Relaxed surfaces of Tc3OsN2 (P63/mmc)

Miller indices refer to the conventional cell with roughly a = 2.8 Å, c = 19.7 Å. A slab's termination, or an adsorbate's site, needn't be the most stable one. Unless it was free, the lattice is the bulk crystal's, which may come from another functional.

A (0001) slab (8 N, 4 Os and 12 Tc atoms), relaxed in r2SCAN with the first 12 atoms held:
24
Lattice="2.7785 0 0 0 4.8125 0 0 0 34.3144" pbc="T T F"
Os 0 1.604 13.648
Os 1.389 4.01 13.648
Tc 0 0 15.806
Tc 1.389 2.406 15.806
N 0 1.604 17.157
N 1.389 4.01 17.157
Tc 0 0 18.616
Tc 1.389 2.406 18.616
N 1.389 0.802 20.075
N 0 3.208 20.075
Tc 0 0 21.426
Tc 1.389 2.406 21.426
N 1.389 0.642 7.59
Tc 0 4.388 8.496
Tc 1.389 2.161 8.717
N 1.389 3.982 10.1
N 0 1.603 10.217
Tc 0 4.805 11.431
Tc 1.389 2.428 11.519
Os 1.389 0.799 23.581
Os 0 3.199 23.589
Tc 0 0.058 25.664
Tc 1.389 2.402 25.754
N 0 3.316 26.76

A (0001) slab (4 N, 2 Os and 6 Tc atoms), relaxed in r2SCAN with the first 6 atoms held:
12
Lattice="2.7785 0 0 -1.3892 2.4062 0 0 0 32.8555" pbc="T T F"
Os 0 1.604 12.189
Tc 0 0 14.347
N 0 1.604 15.698
Tc 0 0 17.157
N 1.389 0.802 18.616
Tc 0 0 19.967
Tc 0 0 7.28
N 0 1.604 8.629
Tc 0 0 10.056
Os 1.389 0.802 22.124
Tc 0 0 24.342
N 1.389 0.802 25.437
